Relaxed structures: P21/m HfTe3(001) on I4/mmm Ba2SnO4(001)

3 cells of HfTe3(001) on 4 of Ba2SnO4(001), with [100] along [1-10]; the film is strained by −0.6% and −0.7% in the plane and +0.6% along its normal. The learned potential PET-MAD placed the film on the substrate, for up to three pairs of terminations. DFT then relaxed up to 6 Å on each side of the interface, with the rest of the substrate held and the rest of the film rigid, and the same atoms of each slab alone.

The interface (24 Ba, 12 Hf, 48 O, 12 Sn and 36 Te atoms), relaxed in r2SCAN+rVV10:
132
Lattice="4.1438 4.1438 0 -8.2876 8.2876 0 0 0 51.2" pbc="T T F"
O -0.004 0.003 6.86
O -4.148 4.147 6.86
O -0.004 4.147 6.86
O -4.148 8.291 6.86
Ba -2.071 2.072 6.958
Ba 2.072 2.072 6.958
Ba -6.215 6.216 6.958
Ba -2.071 6.216 6.958
O -0.002 2.074 8.902
O -2.075 4.144 8.902
Sn -0.004 4.145 8.899
O 2.069 4.144 8.902
Sn 4.14 4.145 8.899
O -4.146 6.217 8.902
O -0.002 6.217 8.902
O -6.219 8.288 8.902
Sn -4.147 8.289 8.899
O -2.075 8.288 8.902
Sn -0.004 8.289 8.899
O -4.146 10.361 8.902
Ba 2.067 2.071 10.844
Ba -2.076 6.215 10.844
Ba 2.067 6.215 10.844
Ba -2.076 10.359 10.844
O -0.001 0.005 10.968
O -4.145 4.149 10.968
O -0.001 4.149 10.968
O -4.145 8.293 10.968
O -2.072 2.072 13.465
O 2.072 2.072 13.465
O -6.216 6.216 13.465
O -2.072 6.216 13.465
Ba 0 0 13.589
Ba -4.144 4.144 13.589
Ba 0 4.144 13.589
Ba -4.144 8.288 13.589
Sn -2.072 2.072 15.536
O 0 2.072 15.536
Sn 2.072 2.072 15.536
O -2.072 4.144 15.536
O 2.072 4.144 15.536
Sn -6.216 6.216 15.536
O -4.144 6.216 15.536
Sn -2.072 6.216 15.536
O 0 6.216 15.536
O -6.216 8.288 15.536
O -2.072 8.288 15.536
O -4.144 10.36 15.536
Ba 0 0 17.482
Ba -4.144 4.144 17.482
Ba 0 4.144 17.482
Ba -4.144 8.288 17.482
O -2.072 2.072 17.607
O 2.072 2.072 17.607
O -6.216 6.216 17.607
O -2.072 6.216 17.607
O 0.008 4.139 20.092
O -4.156 4.158 20.103
O -8.273 8.276 20.108
O -4.14 8.287 20.121
Ba -2.067 2.069 20.219
Ba -6.214 6.215 20.239
Ba -2.077 6.224 20.227
Ba -6.206 10.351 20.23
O -2.069 4.145 22.148
O 0.002 6.216 22.148
O 0.006 2.07 22.159
Sn -4.143 4.145 22.171
Sn 0.004 4.143 22.156
O 2.076 4.14 22.159
O -4.142 6.215 22.192
Sn -8.282 8.284 22.177
O -6.212 8.287 22.193
Sn -4.141 8.287 22.195
O -2.069 8.287 22.194
O -4.139 10.358 22.194
Ba -2.072 2.073 24.079
Ba 2.062 2.082 24.124
Ba -2.054 6.197 24.112
O -0.008 0.013 24.218
O -4.119 4.126 24.212
O -0.002 4.15 24.194
Ba -6.212 6.212 24.157
O -4.14 8.288 24.236
Te -0.971 3.004 27.517
Te 1.164 5.133 27.521
Te -3.756 5.748 27.492
Te -1.576 7.92 27.487
Te -6.518 8.513 27.491
Te -4.344 10.682 27.487
Hf -0.595 0.618 29.216
Hf -3.356 3.38 29.214
Hf -6.12 6.143 29.209
Te 1.479 2.686 30.36
Te -1.289 5.454 30.359
Te -4.049 8.214 30.356
Te -1.975 2 31.382
Te -4.739 4.764 31.379
Te -7.498 7.523 31.38
Hf 0.096 4.069 32.54
Hf -2.667 6.832 32.54
Hf -5.429 9.594 32.54
Te 0.469 1.721 34.24
Te 2.498 3.677 34.192
Te -2.293 4.483 34.24
Te -0.264 6.44 34.192
Te -5.056 7.246 34.24
Te -3.027 9.202 34.192
Te -1.973 1.984 37.609
Te -4.735 4.747 37.609
Te -7.498 7.509 37.609
Te 0.162 4.16 37.664
Te -2.6 6.922 37.664
Te -5.363 9.685 37.664
Hf 2.562 3.771 39.315
Hf -0.2 6.533 39.315
Hf -2.963 9.296 39.315
Te 0.485 1.698 40.476
Te -2.277 4.46 40.476
Te -5.04 7.223 40.476
Te 1.181 5.153 41.501
Te -1.581 7.916 41.501
Te -4.344 10.678 41.501
Hf -0.898 3.076 42.671
Hf -3.66 5.838 42.671
Hf -6.423 8.601 42.671
Te 1.495 2.705 44.33
Te -1.268 5.468 44.33
Te -4.03 8.23 44.33
Te -0.517 0.698 44.355
Te -3.28 3.46 44.355
Te -6.042 6.223 44.355

The strained slab of P21/m HfTe3(001) alone (12 Hf and 36 Te atoms), relaxed in r2SCAN+rVV10:
48
Lattice="4.1438 4.1438 0 -8.2876 8.2876 0 0 0 30.24" pbc="T T F"
Te -0.988 2.99 6.688
Te 1.189 5.155 6.684
Te -3.751 5.753 6.688
Te -1.573 7.918 6.683
Te -6.514 8.515 6.688
Te -4.336 10.68 6.684
Hf -0.59 0.619 8.4
Hf -3.353 3.382 8.4
Hf -6.115 6.144 8.4
Te 1.48 2.69 9.55
Te -1.283 5.453 9.55
Te -4.045 8.215 9.55
Te -1.971 2.001 10.573
Te -4.733 4.764 10.572
Te -7.496 7.527 10.572
Hf 0.1 4.071 11.729
Hf -2.663 6.834 11.729
Hf -5.425 9.596 11.729
Te 0.473 1.723 13.43
Te 2.502 3.679 13.382
Te -2.289 4.485 13.43
Te -0.26 6.442 13.382
Te -5.052 7.248 13.43
Te -3.023 9.204 13.382
Te -1.968 1.986 16.798
Te -4.731 4.749 16.798
Te -7.494 7.511 16.798
Te 0.166 4.162 16.853
Te -2.596 6.924 16.853
Te -5.359 9.687 16.853
Hf 2.567 3.773 18.505
Hf -0.196 6.535 18.505
Hf -2.958 9.298 18.505
Te 0.489 1.7 19.665
Te -2.273 4.463 19.665
Te -5.036 7.225 19.665
Te 1.185 5.155 20.691
Te -1.577 7.918 20.691
Te -4.34 10.681 20.691
Hf -0.893 3.078 21.861
Hf -3.656 5.841 21.861
Hf -6.418 8.603 21.861
Te -0.513 0.7 23.544
Te 1.499 2.708 23.52
Te -3.275 3.462 23.544
Te -1.264 5.47 23.52
Te -6.038 6.225 23.544
Te -4.026 8.233 23.52
